Relaxed structures from a DFT study of a Ga vacancy near the interface of Al2O3 on GaN(0001)

They can include metastable forms and reference structures, such as a clean host or a free molecule. Learned potentials proposed many of the starting structures, and made any amorphous part.

A periodic cell (Al104Ga149H8N150O158, charge +2, net moment 1 μB), relaxed in HSE06:
569
Lattice="11.037 11.47 0 -11.92 11.47 0 -0.3313 -0.3754 23.6772" pbc="T T T"
N -3.627 5.488 0.045
N 0.789 10.081 0.042
N 0.342 21.561 0.044
N 2.513 3.999 0.067
N -0.536 4.774 0.127
N -3.183 13.921 0.1
N 8.286 13.912 0.127
N 2.077 15.466 0.078
N -0.97 16.254 0.115
N 0.318 1.677 0.2
N 4.716 6.264 0.18
N -4.528 8.55 0.15
N 6.951 8.56 0.174
N -7.586 9.361 0.181
N 3.909 9.36 0.213
N -5.39 11.639 0.233
N -0.114 13.157 0.201
N 4.297 17.728 0.168
N 1.662 7.056 0.251
N -1.448 7.826 0.291
N -2.328 10.883 0.276
N 9.137 10.87 0.314
N 6.087 11.619 0.28
N 1.23 18.53 0.263
N -1.884 19.318 0.317
N -4.085 16.974 0.598
Ga -8.941 10.625 0.736
Ga -6.782 12.939 0.662
Ga 4.711 12.942 0.69
Ga -9.78 13.662 0.695
Ga 1.715 13.655 0.703
Ga -4.604 15.131 0.655
Ga 6.903 15.201 0.68
Ga 3.867 15.931 0.748
Ga -1.018 3.003 0.778
Ga 4.289 4.46 0.753
Ga 1.211 5.236 0.799
Ga -1.912 5.997 0.801
Ga -4.931 6.744 0.767
Ga 6.452 6.821 0.819
Ga 3.443 7.572 0.835
Ga 0.325 8.351 0.835
Ga -5.821 9.82 0.821
Ga 2.538 10.62 0.753
Ga -0.517 11.329 0.795
Ga -3.624 12.183 0.844
Ga -1.45 14.475 0.77
Ga 0.79 16.704 0.799
Ga -2.261 17.503 0.823
Ga 3.037 19.038 0.815
Ga -0.094 19.839 0.841
Ga -0.968 22.803 0.812
Ga -2.805 9.076 0.878
Ga 8.656 9.078 0.939
Ga 5.659 9.815 0.894
Ga 7.846 12.194 0.876
N 2.091 2.19 2.667
N -0.992 2.965 2.728
N 4.288 4.468 2.703
N 1.213 5.257 2.74
N -4.956 6.782 2.729
N -8.949 10.613 2.703
N 2.539 10.615 2.719
N -0.53 11.374 2.74
N -6.756 12.891 2.657
N 4.745 12.887 2.687
N 1.668 13.666 2.678
N -1.427 14.444 2.73
N -4.558 15.094 2.712
N 6.946 15.19 2.681
N 3.863 15.949 2.715
N 0.781 16.725 2.75
Ga -4.106 16.937 2.705
N -1.877 6.01 2.752
N 6.456 6.789 2.806
N 3.408 7.563 2.756
N 0.335 8.332 2.767
N -2.767 9.085 2.802
N -5.84 9.848 2.759
N 10.932 11.36 2.755
N -3.634 12.145 2.776
N 7.834 12.148 2.804
N -2.272 17.495 2.827
N 2.99 19.026 2.755
N -0.093 19.8 2.78
N 8.678 9.059 2.886
N 5.672 9.797 2.855
Ga -8.511 12.398 3.328
Ga -6.327 14.663 3.321
Ga 5.196 14.67 3.337
Ga 0.336 1.694 3.361
Ga 2.527 3.969 3.361
Ga -0.549 4.746 3.386
Ga -3.646 5.493 3.359
Ga 4.702 6.251 3.445
Ga 1.652 7.041 3.4
Ga -1.432 7.797 3.388
Ga -4.53 8.561 3.399
Ga 3.854 9.336 3.394
Ga -7.617 9.352 3.366
Ga 0.79 10.104 3.402
Ga -2.299 10.867 3.388
Ga 9.161 10.876 3.42
Ga -5.423 11.646 3.354
Ga 6.062 11.625 3.403
Ga 2.987 12.395 3.352
Ga -0.087 13.159 3.357
Ga -3.191 13.924 3.366
Ga 8.274 13.949 3.381
Ga 2.111 15.437 3.357
Ga -0.972 16.209 3.399
Ga 4.32 17.734 3.354
Ga 1.232 18.51 3.39
Ga -1.856 19.286 3.411
Ga 0.349 21.587 3.402
Ga 6.937 8.464 3.55
N 0.326 1.684 5.319
N 2.497 3.95 5.315
N -0.555 4.744 5.339
N -3.639 5.511 5.312
N 4.595 6.25 5.302
N 1.601 7.054 5.34
N -1.44 7.81 5.338
N -4.521 8.588 5.343
N -7.617 9.355 5.32
N 3.853 9.351 5.343
N 0.773 10.112 5.347
N -2.292 10.879 5.34
N -5.408 11.656 5.312
N -8.519 12.399 5.293
N 2.979 12.401 5.312
N -0.103 13.175 5.32
N -3.174 13.949 5.33
N 8.286 13.929 5.337
N -6.321 14.681 5.284
N 5.201 14.671 5.299
N 2.097 15.447 5.32
N 4.317 17.75 5.309
N 1.226 18.511 5.346
N 0.345 21.593 5.348
N 9.172 10.873 5.369
N 6.082 11.585 5.355
N -0.997 16.228 5.362
N -1.824 19.325 5.363
N 6.989 8.386 5.637
Ga 4.269 4.535 5.905
Ga -4.948 6.791 5.95
Ga 3.403 7.54 5.924
Ga -6.78 12.878 5.946
Ga 3.884 15.959 5.928
Ga -0.089 -0.072 6.006
Ga 2.079 2.197 5.974
Ga -0.981 2.966 5.981
Ga 1.211 5.263 5.971
Ga -1.876 6.024 5.964
Ga -8.029 7.563 5.952
Ga 0.317 8.327 5.989
Ga -2.743 9.085 5.974
Ga 5.585 9.823 6.041
Ga -5.848 9.862 5.955
Ga -8.93 10.63 5.976
Ga 2.531 10.625 5.983
Ga -0.53 11.388 5.996
Ga -3.631 12.101 5.965
Ga 7.837 12.152 5.989
Ga 4.745 12.895 5.96
Ga 1.665 13.664 5.981
Ga -1.401 14.43 6.006
Ga -4.63 14.901 6.025
Ga 6.961 15.206 5.957
Ga 0.829 16.729 6.003
Ga -0.031 19.831 6.007
Ga -2.042 17.624 6.084
Ga -3.113 20.593 6.058
N -4.847 18.568 6.264
N 6.679 7.003 7.63
N 2.109 2.22 7.934
N -0.955 2.966 7.941
N -4.064 3.752 7.904
N 4.328 4.537 7.851
N 1.219 5.276 7.948
N -1.871 6.033 7.915
N -4.934 6.824 7.893
N -8.042 7.584 7.9
N 3.416 7.615 7.884
N 0.341 8.329 7.944
N -2.716 9.107 7.923
N -5.842 9.895 7.901
N -8.933 10.643 7.922
N 2.523 10.649 7.93
N -3.627 12.164 7.91
N 7.858 12.159 7.937
N -6.736 12.939 7.886
N 4.73 12.94 7.904
N 1.654 13.682 7.939
N -1.392 14.438 7.948
N -4.502 15.261 7.864
N 3.873 15.992 7.87
N -2.274 17.524 7.938
N 5.619 9.93 7.959
N -11.972 11.4 7.958
N -0.52 11.389 7.951
N 0.785 16.743 7.964
N -0.071 19.801 7.952
N -3.101 20.615 7.977
Ga 4.784 6.356 8.331
Ga 2.573 4.008 8.529
Ga -6.701 6.307 8.492
Ga -4.498 8.624 8.516
Ga 7.015 8.746 8.537
Ga -7.606 9.374 8.542
Ga -3.16 13.934 8.545
Ga -6.312 14.728 8.499
Ga 5.197 14.721 8.511
Ga -4.063 17.062 8.488
Ga 0.362 1.7 8.634
Ga -2.735 2.479 8.55
Ga -0.569 4.765 8.576
Ga -3.631 5.539 8.56
Ga 1.675 7.069 8.564
Ga -1.413 7.798 8.587
Ga 3.845 9.388 8.554
Ga -10.669 10.112 8.629
Ga 0.786 10.093 8.62
Ga -2.281 10.887 8.585
Ga 9.225 10.943 8.616
Ga -5.408 11.681 8.556
Ga 6.071 11.721 8.581
Ga -8.496 12.418 8.582
Ga 2.981 12.414 8.595
Ga -0.08 13.14 8.643
Ga 2.143 15.452 8.553
Ga -0.983 16.214 8.61
Ga 1.258 18.54 8.59
Ga -1.817 19.315 8.638
N 4.847 6.364 10.287
N -6.688 6.33 10.413
N -4.482 8.679 10.445
N 7.012 8.705 10.443
N -6.27 14.747 10.403
N 5.196 14.74 10.434
N -4.096 17.046 10.44
N -2.728 2.48 10.483
N 2.623 4.008 10.489
N -0.591 4.763 10.549
N -3.655 5.546 10.52
N 1.717 7.043 10.549
N -1.4 7.767 10.538
N -7.616 9.39 10.478
N 3.859 9.402 10.485
N -2.259 10.904 10.53
N -5.424 11.734 10.498
N 6.059 11.748 10.52
N -8.51 12.416 10.529
N 2.961 12.41 10.548
N -3.172 13.956 10.458
N 2.166 15.457 10.507
N 0.361 1.664 10.624
N -10.663 10.041 10.586
N 0.807 10.032 10.583
N 9.237 10.924 10.552
N -0.089 13.117 10.631
N -1.033 16.231 10.559
N 1.269 18.516 10.563
N -1.83 19.25 10.561
Ga 4.404 4.606 11.008
Ga 1.235 5.235 11.001
Ga 6.532 6.909 11.046
Ga 3.52 7.597 11.033
Ga -4.517 15.226 11.016
Ga 0.801 16.704 11.011
Ga -0.994 2.953 11.148
Ga -4.082 3.737 11.062
Ga -4.955 6.881 11.069
Ga -7.97 7.6 11.089
Ga -2.697 9.119 11.095
Ga 8.796 9.149 11.11
Ga -5.835 9.932 11.06
Ga 5.633 9.954 11.062
Ga -1.434 14.41 11.145
Ga 3.945 16.039 11.078
Ga 2.141 2.245 11.191
Ga -8.923 10.634 11.209
Ga 2.54 10.627 11.222
Ga -3.634 12.166 11.159
Ga 7.849 12.178 11.191
Ga -6.763 13.012 11.152
Ga 4.71 13.011 11.177
Ga 1.689 13.697 11.219
Ga -1.935 6.035 11.274
Ga 0.352 8.245 11.252
Ga -11.965 11.305 11.311
Ga -0.504 11.278 11.308
Ga -2.375 17.513 11.258
Ga -0.075 19.731 11.273
H 7.892 12.138 12.729
H -3.588 12.182 12.698
O 1.096 5.041 12.83
O -4.876 7.392 12.831
O 6.619 7.408 12.807
O 3.93 7.506 12.831
O -4.592 14.88 12.832
O 0.674 16.515 12.832
O -7.58 7.509 12.886
O -2.393 8.971 12.921
O -6.131 9.99 12.874
O 5.351 10.011 12.874
O -7.118 13.435 12.911
O 4.364 13.405 12.947
O 6.874 14.847 12.881
O 4.323 16.244 12.925
O -7.132 16.277 12.859
O -2.82 20.458 12.928
O 1.839 2.468 13.024
O -1.08 3.016 13.083
O -2.432 6.141 13.135
O -0.235 10.715 13.101
O -8.906 10.845 13.09
O 2.567 10.843 13.107
O 1.399 13.948 13.055
O -1.522 14.481 13.064
O -2.876 17.618 13.103
O -0.666 22.204 13.1
O 0.233 7.859 13.157
O -0.192 19.342 13.168
Al -3.321 7.68 13.665
Al -6.309 14.8 13.697
Al -3.75 19.16 13.656
Al 0.514 3.603 13.786
Al -6.163 8.376 13.806
Al 5.319 8.393 13.788
Al 5.158 14.775 13.754
Al 0.066 15.077 13.784
Al -2.753 2.91 13.89
Al 4.05 6.084 13.879
Al 0.842 6.388 13.937
Al -7.302 10.87 13.933
Al 4.182 10.901 13.939
Al -3.203 14.364 13.857
Al 3.6 17.544 13.919
Al 0.416 17.861 13.936
Al -0.897 9.207 14.071
Al -1.326 20.702 14.074
Al 1.14 11.129 14.327
Al -10.333 11.164 14.316
Al -9.071 13.875 14.494
Al 2.384 13.878 14.551
O 2.453 6.218 14.727
O -3.255 12.8 14.74
O -0.278 5.244 14.834
O 6.989 8.629 14.836
O 8.216 12.812 14.767
O -0.722 16.701 14.792
O 2.001 17.674 14.76
Al -2.135 5.743 14.916
O -4.504 8.622 14.85
O -7.799 15.081 14.942
Al -2.566 17.208 14.887
O 5.104 6.871 15.027
O -7.216 9.411 14.972
O 4.276 9.422 14.963
O -6.392 11.94 14.987
O 5.089 11.947 15.021
O 3.672 15.059 15.012
O -6.381 6.863 15.057
O -1.841 7.629 15.104
O -2.944 15.494 15.136
O -2.262 19.097 15.081
O 0.427 0.798 15.196
O -2.509 4.031 15.182
O 0.708 9.609 15.241
O -2.03 10.247 15.212
O 9.463 10.265 15.225
O -8.878 12.229 15.207
O 2.595 12.227 15.239
O -0.015 12.252 15.182
O -5.252 14.436 15.163
O 6.208 14.452 15.234
O 0.281 21.115 15.232
O 1.378 3.153 15.337
Al -1.767 11.97 15.362
Al 9.713 11.996 15.385
O 0.889 14.63 15.37
Al -4.896 12.636 15.561
Al 6.581 12.65 15.596
O -4.377 17.418 15.638
O -3.943 5.951 15.68
Al -3.511 9.643 15.931
Al 7.979 9.646 15.929
Al -4.972 7.329 16.128
Al 6.519 7.329 16.1
Al -4.454 15.684 16.224
Al -4.018 4.23 16.293
Al 2.448 6.517 16.473
O -4.23 11.095 16.534
Al -7.419 12.311 16.476
Al 4.058 12.314 16.508
Al 1.991 17.958 16.51
Al 0.638 2.019 16.635
Al -0.134 5.121 16.64
O 7.26 11.088 16.552
Al 0.181 13.43 16.645
Al -0.565 16.501 16.586
Al -7.407 9.154 16.66
Al 4.096 9.17 16.654
Al -7.62 15.434 16.665
Al 3.905 15.424 16.741
O -1.14 1.502 16.838
O 0.758 6.591 16.832
O -8.896 8.218 16.845
O 2.625 8.226 16.836
O -1.59 12.898 16.841
Al 0.969 9.028 16.888
O -2.16 17.278 16.902
O 0.316 17.939 16.879
Al 0.546 20.582 16.882
O -1.733 5.841 16.975
Al -1.874 7.621 17.023
Al -2.285 19.07 16.994
O -3.517 8.289 17.085
O -3.93 19.743 17.061
O -5.773 12.912 17.174
O 5.713 12.901 17.214
O 5.352 8.057 17.34
O -8.109 13.844 17.255
O 3.371 13.833 17.301
O -6.026 15.978 17.266
O 3.211 5.215 17.386
O -6.159 8.049 17.354
O -0.726 8.902 17.448
O -7.509 10.756 17.448
O 5.478 15.987 17.383
O 2.788 16.68 17.424
O -1.14 20.359 17.422
O 0.069 3.614 17.506
O 3.993 10.753 17.468
O -0.464 15.017 17.515
O -3.416 15.275 17.717
O -2.972 3.831 17.775
Al -1.958 2.45 18.039
Al -2.369 13.913 18.013
Al -4.786 11.831 18.052
Al 6.698 11.81 18.074
O -10.398 12.899 18.137
O 1.056 12.863 18.142
O 1.547 9.826 18.475
O -9.938 9.862 18.475
Al -2.823 16.818 18.589
Al -2.422 5.366 18.706
O -3.439 12.646 18.742
O 8.048 12.632 18.759
Al -8.667 13.783 18.93
O -1.791 7.228 19.021
Al 2.848 13.783 18.987
Al -6.077 16.098 19.047
O -2.233 18.641 18.952
Al -6.423 7.678 19.07
Al 5.082 7.683 19.054
Al -1.213 9.299 19.131
Al -1.63 20.811 19.083
O -5.583 10.797 19.236
Al 1.086 11.426 19.206
Al -10.386 11.46 19.208
Al 5.44 16.107 19.209
Al -7.4 10.651 19.349
O 5.917 10.764 19.258
O -0.638 11.017 19.323
O -1.076 22.521 19.286
Al 0.305 3.487 19.375
O 2.138 3.688 19.365
Al 2.929 5.324 19.371
O 4.658 6.006 19.378
O -7.753 8.812 19.424
O 3.753 8.803 19.431
O -2.803 10.123 19.38
O 8.695 10.104 19.379
Al 4.093 10.642 19.366
Al -0.146 14.924 19.384
O 1.678 15.142 19.368
Al 2.472 16.788 19.379
O 4.193 17.482 19.434
O -0.931 2.216 19.493
O -0.78 4.968 19.455
O 1.665 6.637 19.456
O -1.391 13.669 19.507
O -1.244 16.409 19.466
O -4.426 16.693 19.537
O 1.206 18.112 19.46
O -8.534 12.076 19.592
O 2.95 12.058 19.605
Al 1.478 19.916 19.648
O -3.951 5.199 19.715
Al 1.943 8.441 19.661
Al -2.076 11.962 19.674
Al 9.416 11.983 19.697
O 4.354 14.742 19.684
O -7.113 14.77 19.652
Al -0.21 6.669 19.835
Al -0.663 18.132 19.801
O -5.002 8.105 19.945
Al -4.381 9.694 19.87
Al 7.125 9.664 19.88
O 6.505 8.069 19.96
O 0.112 8.498 20.1
O -0.362 19.974 20.069
O -10.353 11.189 21.133
O 1.139 11.172 21.141
O 0.534 3.634 21.305
O 3.084 5.124 21.297
O -7.519 10.619 21.317
O 3.978 10.614 21.336
O -5.193 13.588 21.322
O 0.07 15.091 21.318
Al -4.32 16.615 21.315
O 2.586 16.604 21.307
O -2.62 12.104 21.41
O 8.873 12.089 21.429
O 6.28 13.554 21.359
O -9.465 8.65 21.467
O 2.043 8.639 21.482
O -8.509 13.756 21.541
Al -6.69 14.427 21.527
O 5.352 16.235 21.54
O -2.527 3.845 21.595
O -0.712 6.311 21.568
O -4.254 9.76 21.64
O 2.948 13.745 21.553
Al 4.787 14.405 21.56
O -3.022 15.387 21.598
O -6.05 16.271 21.6
O -1.167 17.797 21.553
Al -3.887 5.123 21.656
O -3.477 6.915 21.732
O -6.667 7.639 21.746
O -1.462 9.255 21.746
O 7.254 9.721 21.652
Al -8.764 11.927 21.668
Al 2.717 11.915 21.678
Al 2.236 3.642 21.849
O 4.828 7.636 21.762
Al 0.473 9.58 21.768
O -3.928 18.307 21.785
O -1.902 20.718 21.774
Al 0.021 21.064 21.77
Al -0.881 4.511 21.92
Al -4.863 8.067 21.887
Al 6.616 8.051 21.913
Al -3.591 13.601 21.891
Al 7.889 13.598 21.919
Al 1.78 15.106 21.857
Al -1.331 16.004 21.898
Al 4.491 5.893 22.006
Al -7.834 9 21.999
Al 3.662 9.002 22.031
Al 4.025 17.36 21.979
Al -1.868 7.519 22.143
Al -2.723 10.471 22.131
Al 8.759 10.467 22.167
Al -2.311 18.991 22.165
H -0.042 1.279 22.859
H 1.328 6.711 22.911
H -5.682 11.223 22.892
H 5.785 11.187 22.939
H -0.466 12.763 22.859
H 0.897 18.183 22.921
N -8.844 11.979 23.644
N -6.682 14.327 23.636
N 2.646 11.973 23.662
N 4.809 14.32 23.664
